Relaxed crystal structures

Ba2CrNbO6 (R3m), relaxed in r2SCAN:
{"group": "R3m", "cell": {"a": 5.792, "c": 28.579}, "sites": [["Ba", "3a", 0, 0, 0.128], ["Ba", "3a", 0, 0, 0.2807], ["Ba", "3a", 0, 0, 0.7154], ["Ba", "3a", 0, 0, 0.8602], ["Cr", "3a", 0, 0, 0.4063], ["Cr", "3a", 0, 0, 0.4918], ["Nb", "3a", 0, 0, 0.5839], ["Nb", "3a", 0, 0, -0.0006], ["O", "9b", 0.8313, 0.1687, 0.3663], ["O", "9b", 0.1513, 0.8487, 0.4497], ["O", "9b", 0.8476, 0.1524, 0.5384], ["O", "9b", 0.1681, 0.8319, 0.6205]]}

Ba2CrOsO6 (R3m), relaxed in r2SCAN:
{"group": "R3m", "cell": {"a": 5.731, "c": 28.153}, "sites": [["Ba", "3a", 0, 0, 0.128], ["Ba", "3a", 0, 0, 0.2888], ["Ba", "3a", 0, 0, 0.7179], ["Ba", "3a", 0, 0, 0.8668], ["Cr", "3a", 0, 0, 0.4119], ["Cr", "3a", 0, 0, 0.5001], ["Os", "3a", 0, 0, 0.5892], ["Os", "3a", 0, 0, 0.0015], ["O", "9b", 0.8287, 0.1713, 0.373], ["O", "9b", 0.1505, 0.8495, 0.4567], ["O", "9b", 0.846, 0.154, 0.5458], ["O", "9b", 0.1683, 0.8317, 0.6277]]}

Ba2CrRuO6 (R3m), relaxed in r2SCAN:
{"group": "R3m", "cell": {"a": 5.716, "c": 28.028}, "sites": [["Ba", "3a", 0, 0, 0.128], ["Ba", "3a", 0, 0, 0.2891], ["Ba", "3a", 0, 0, 0.7163], ["Ba", "3a", 0, 0, 0.8698], ["Cr", "3a", 0, 0, 0.4117], ["Cr", "3a", 0, 0, 0.5006], ["Ru", "3a", 0, 0, 0.5888], ["Ru", "3a", 0, 0, 0.0024], ["O", "9b", 0.8297, 0.1703, 0.3737], ["O", "9b", 0.1496, 0.8504, 0.457], ["O", "9b", 0.8465, 0.1535, 0.5452], ["O", "9b", 0.1689, 0.8311, 0.6276]]}

Ba2CrSbO6 (R3m), relaxed in r2SCAN:
{"group": "R3m", "cell": {"a": 5.783, "c": 28.724}, "sites": [["Ba", "3a", 0, 0, 0.128], ["Ba", "3a", 0, 0, 0.2861], ["Ba", "3a", 0, 0, 0.7184], ["Ba", "3a", 0, 0, 0.862], ["Cr", "3a", 0, 0, 0.4103], ["Cr", "3a", 0, 0, 0.495], ["Sb", "3a", 0, 0, 0.5873], ["Sb", "3a", 0, 0, 0.001], ["O", "9b", 0.8307, 0.1693, 0.3702], ["O", "9b", 0.1516, 0.8484, 0.4537], ["O", "9b", 0.8477, 0.1523, 0.5432], ["O", "9b", 0.1691, 0.8309, 0.6248]]}

Ba2CrTaO6 (R3m), relaxed in r2SCAN:
{"group": "R3m", "cell": {"a": 5.79, "c": 28.609}, "sites": [["Ba", "3a", 0, 0, 0.128], ["Ba", "3a", 0, 0, 0.2814], ["Ba", "3a", 0, 0, 0.7159], ["Ba", "3a", 0, 0, 0.8598], ["Cr", "3a", 0, 0, 0.4066], ["Cr", "3a", 0, 0, 0.4919], ["Ta", "3a", 0, 0, 0.5841], ["Ta", "3a", 0, 0, -0.0009], ["O", "9b", 0.8311, 0.1689, 0.3665], ["O", "9b", 0.1515, 0.8485, 0.4502], ["O", "9b", 0.8477, 0.1523, 0.5392], ["O", "9b", 0.1683, 0.8317, 0.621]]}
